Relaxed structures from a DFT study of EtSH adsorbed on Si(111), with one Cl on each top Si atom

They can include metastable forms and reference structures, such as a clean host or a free molecule. Learned potentials proposed many of the starting structures, and made any amorphous part.

A slab (C2Cl9H15SSi54), relaxed in r2SCAN+rVV10 with the first 27 atoms held:
81
Lattice="11.531 0 0 -5.7655 9.9862 0 0 0 32" pbc="T T F"
H 1.921 1.11 5
H 5.765 1.11 5
H 9.609 1.11 5
H 0 4.439 5
H 3.843 4.439 5
H 7.687 4.439 5
H -1.922 7.767 5
H 1.921 7.767 5
H 5.765 7.767 5
Si 1.922 1.11 6.495
Si 5.766 1.11 6.495
Si 9.609 1.11 6.495
Si 0 4.438 6.495
Si 3.844 4.438 6.495
Si 7.687 4.438 6.495
Si -1.922 7.767 6.495
Si 1.922 7.767 6.495
Si 5.766 7.767 6.495
Si 0 0 7.28
Si 3.844 0 7.28
Si 7.687 0 7.28
Si -1.922 3.329 7.28
Si 1.922 3.329 7.28
Si 5.766 3.329 7.28
Si -3.844 6.657 7.28
Si 0 6.657 7.28
Si 3.844 6.657 7.28
Si 0 0 9.628
Si 3.845 0 9.628
Si -1.921 3.328 9.629
Si 1.922 3.328 9.629
Si 5.766 3.329 9.628
Si -3.843 6.658 9.628
Si 0.001 6.658 9.629
Si 3.844 6.657 9.629
Si 1.921 9.985 9.628
Si 0.001 2.219 10.416
Si 3.845 2.218 10.415
Si 7.688 2.217 10.414
Si -1.921 5.548 10.415
Si 1.923 5.547 10.415
Si 5.767 5.548 10.414
Si -3.842 8.877 10.413
Si 0.001 8.876 10.419
Si 3.844 8.876 10.414
Si 0.001 2.218 12.772
Si 3.844 2.217 12.77
Si 7.688 2.216 12.768
Si -1.919 5.549 12.77
Si 1.921 5.548 12.771
Si 5.765 5.55 12.769
Si -3.843 8.877 12.767
Si 0 8.876 12.777
Si 3.843 8.877 12.769
Si 1.923 1.108 13.543
Si 5.766 1.11 13.544
Si 9.611 1.109 13.543
Si 0.001 4.437 13.543
Si 3.845 4.437 13.535
Si 7.689 4.436 13.53
Si -1.924 7.766 13.545
Si 1.924 7.766 13.544
Si 5.766 7.769 13.537
Cl 1.926 1.105 15.604
Cl 5.766 1.117 15.607
Cl 9.612 1.105 15.603
Cl 0.003 4.438 15.604
Cl 3.852 4.432 15.599
Cl 7.699 4.417 15.597
Cl -1.931 7.762 15.608
Cl 1.934 7.762 15.606
Cl 5.791 7.78 15.598
H 7.398 6.223 17.72
H 4.763 6.188 17.851
H 5.946 3.959 17.958
H 4.387 3.892 18.783
C 5.383 4.343 18.81
C 5.279 5.856 18.753
S 6.883 6.714 18.86
H 4.717 6.241 19.606
H 5.886 4.02 19.721

A slab (C2Cl9H15SSi54), relaxed in r2SCAN+rVV10 with the first 27 atoms held:
81
Lattice="11.531 0 0 -5.7655 9.9862 0 0 0 32" pbc="T T F"
H 1.921 1.11 5
H 5.765 1.11 5
H 9.609 1.11 5
H 0 4.439 5
H 3.843 4.439 5
H 7.687 4.439 5
H -1.922 7.767 5
H 1.921 7.767 5
H 5.765 7.767 5
Si 1.922 1.11 6.495
Si 5.766 1.11 6.495
Si 9.609 1.11 6.495
Si 0 4.438 6.495
Si 3.844 4.438 6.495
Si 7.687 4.438 6.495
Si -1.922 7.767 6.495
Si 1.922 7.767 6.495
Si 5.766 7.767 6.495
Si 0 0 7.28
Si 3.844 0 7.28
Si 7.687 0 7.28
Si -1.922 3.329 7.28
Si 1.922 3.329 7.28
Si 5.766 3.329 7.28
Si -3.844 6.657 7.28
Si 0 6.657 7.28
Si 3.844 6.657 7.28
Si 0.001 -0.001 9.628
Si 7.688 0 9.629
Si -1.922 3.328 9.629
Si 1.922 3.328 9.629
Si 5.766 3.329 9.629
Si -3.843 6.658 9.629
Si -0.001 6.658 9.629
Si 3.843 6.657 9.629
Si -1.921 9.985 9.628
Si 0.001 2.218 10.415
Si 3.845 2.217 10.413
Si 7.688 2.219 10.416
Si -1.922 5.547 10.415
Si 1.921 5.548 10.415
Si 5.766 5.548 10.414
Si -3.843 8.877 10.418
Si 0.001 8.876 10.417
Si 3.845 8.877 10.414
Si -0.001 2.216 12.77
Si 3.845 2.216 12.767
Si 7.688 2.218 12.772
Si -1.923 5.548 12.771
Si 5.768 5.55 12.769
Si 1.919 5.55 12.77
Si -3.843 8.877 12.775
Si 0.001 8.876 12.773
Si 3.843 8.876 12.768
Si 1.923 1.111 13.544
Si 5.767 1.109 13.543
Si 9.61 1.107 13.544
Si -0.001 4.435 13.536
Si 3.844 4.437 13.526
Si 7.687 4.437 13.542
Si -1.92 7.766 13.544
Si 1.924 7.768 13.544
Si 5.765 7.768 13.543
Cl 1.926 1.119 15.607
Cl 5.767 1.107 15.604
Cl 9.611 1.104 15.604
Cl -0.008 4.427 15.601
Cl 3.844 4.425 15.592
Cl 7.684 4.439 15.605
Cl -1.913 7.763 15.606
Cl 1.956 7.771 15.604
Cl 5.758 7.768 15.605
H 1.811 5.585 17.485
H 4.325 6.115 17.951
H 3.218 3.661 18.355
C 2.095 5.503 18.534
H 1.504 3.438 18.715
S 3.478 6.647 18.848
C 2.377 4.063 18.922
H 1.272 5.913 19.124
H 2.619 3.982 19.982

A slab (C2Cl9H15SSi54), relaxed in r2SCAN+rVV10 with the first 27 atoms held:
81
Lattice="11.531 0 0 -5.7655 9.9862 0 0 0 32" pbc="T T F"
H 1.921 1.11 5
H 5.765 1.11 5
H 9.609 1.11 5
H 0 4.439 5
H 3.843 4.439 5
H 7.687 4.439 5
H -1.922 7.767 5
H 1.921 7.767 5
H 5.765 7.767 5
Si 1.922 1.11 6.495
Si 5.766 1.11 6.495
Si 9.609 1.11 6.495
Si 0 4.438 6.495
Si 3.844 4.438 6.495
Si 7.687 4.438 6.495
Si -1.922 7.767 6.495
Si 1.922 7.767 6.495
Si 5.766 7.767 6.495
Si 0 0 7.28
Si 3.844 0 7.28
Si 7.687 0 7.28
Si -1.922 3.329 7.28
Si 1.922 3.329 7.28
Si 5.766 3.329 7.28
Si -3.844 6.657 7.28
Si 0 6.657 7.28
Si 3.844 6.657 7.28
Si 0.001 -0.001 9.628
Si 3.845 0.001 9.628
Si 7.688 0 9.629
Si -1.922 3.329 9.628
Si 1.922 3.329 9.629
Si 5.766 3.329 9.629
Si -3.844 6.658 9.628
Si 0 6.658 9.629
Si 3.843 6.657 9.629
Si 0 2.218 10.413
Si 3.845 2.22 10.415
Si 7.688 2.219 10.416
Si -1.922 5.548 10.414
Si 1.922 5.548 10.416
Si 5.766 5.548 10.415
Si -3.841 8.877 10.414
Si 0.001 8.877 10.415
Si 3.844 8.876 10.415
Si 0 2.217 12.767
Si 3.844 2.219 12.771
Si 7.688 2.219 12.771
Si -1.924 5.549 12.768
Si 1.919 5.548 12.772
Si 5.766 5.549 12.77
Si -3.84 8.879 12.769
Si 0 8.877 12.771
Si 3.845 8.877 12.77
Si 1.923 1.111 13.543
Si 5.767 1.11 13.542
Si 9.61 1.109 13.542
Si -0.004 4.435 13.536
Si 3.844 4.44 13.537
Si 7.687 4.438 13.542
Si -1.92 7.766 13.542
Si 1.923 7.768 13.54
Si 5.77 7.77 13.535
Cl 1.924 1.117 15.603
Cl 5.767 1.109 15.604
Cl 9.611 1.104 15.603
Cl -0.014 4.415 15.597
Cl 3.843 4.44 15.603
Cl 7.685 4.439 15.604
Cl -1.913 7.762 15.603
Cl 1.923 7.769 15.605
Cl 5.783 7.774 15.597
H 1.78 5.538 17.512
H 4.047 6.81 17.712
H 3.935 4.458 18.639
S 1.69 5.307 18.832
C 4.163 6.611 18.778
H 5.233 6.563 18.998
C 3.484 5.307 19.154
H 3.731 7.449 19.326
H 3.565 5.114 20.225

A slab (C2Cl9H15SSi54), relaxed in r2SCAN+rVV10 with the first 27 atoms held:
81
Lattice="11.531 0 0 -5.7655 9.9862 0 0 0 32" pbc="T T F"
H 1.921 1.11 5
H 5.765 1.11 5
H 9.609 1.11 5
H 0 4.439 5
H 3.843 4.439 5
H 7.687 4.439 5
H -1.922 7.767 5
H 1.921 7.767 5
H 5.765 7.767 5
Si 1.922 1.11 6.495
Si 5.766 1.11 6.495
Si 9.609 1.11 6.495
Si 0 4.438 6.495
Si 3.844 4.438 6.495
Si 7.687 4.438 6.495
Si -1.922 7.767 6.495
Si 1.922 7.767 6.495
Si 5.766 7.767 6.495
Si 0 0 7.28
Si 3.844 0 7.28
Si 7.687 0 7.28
Si -1.922 3.329 7.28
Si 1.922 3.329 7.28
Si 5.766 3.329 7.28
Si -3.844 6.657 7.28
Si 0 6.657 7.28
Si 3.844 6.657 7.28
Si 0.001 0 9.628
Si 3.845 0 9.628
Si 7.688 0 9.627
Si -1.921 3.327 9.628
Si 1.922 3.329 9.629
Si 5.766 3.329 9.629
Si -3.843 6.657 9.628
Si 0.001 6.657 9.628
Si 3.844 6.657 9.629
Si 0.002 2.219 10.416
Si 3.844 2.219 10.416
Si 7.688 2.219 10.415
Si -1.921 5.546 10.411
Si 1.923 5.547 10.416
Si 5.767 5.548 10.415
Si -3.842 8.876 10.413
Si 0.002 8.876 10.412
Si 3.844 8.877 10.414
Si 0.001 2.22 12.773
Si 3.845 2.219 12.771
Si 7.688 2.218 12.77
Si -1.919 5.549 12.764
Si 1.922 5.548 12.772
Si 5.766 5.547 12.771
Si -3.841 8.877 12.768
Si 0.002 8.877 12.766
Si 3.842 8.877 12.769
Si 1.923 1.108 13.541
Si 5.766 1.108 13.54
Si 9.611 1.109 13.54
Si 0 4.439 13.543
Si 3.844 4.438 13.541
Si 7.691 4.439 13.535
Si -1.918 7.766 13.534
Si 1.922 7.767 13.542
Si 5.766 7.769 13.533
Cl 1.925 1.098 15.604
Cl 5.766 1.103 15.602
Cl 9.61 1.109 15.603
Cl -0.004 4.447 15.605
Cl 3.848 4.438 15.604
Cl 7.694 4.432 15.601
Cl -1.89 7.731 15.592
Cl 1.92 7.766 15.602
Cl 5.766 7.776 15.598
H 7.619 6.648 17.513
H -3.099 8.938 18.089
H -2.073 5.102 18.407
C -3.66 6.897 18.543
H -4.779 8.734 18.597
C -3.756 8.395 18.77
S -1.944 6.358 18.865
H 7.198 6.358 19.21
H -3.481 8.659 19.793
